Relaxed crystal structures

BaLu2MgO5 (Immm), relaxed in r2SCAN:
{"group": "Immm", "cell": {"a": 3.737, "b": 5.694, "c": 11.174}, "sites": [["Mg", "2a", 0, 0, 0], ["Ba", "2c", 0.5, 0.5, 0], ["Lu", "4j", 0.5, 0, 0.2054], ["O", "8l", 0, 0.239, 0.1507], ["O", "2b", 0.5, 0, 0]]}
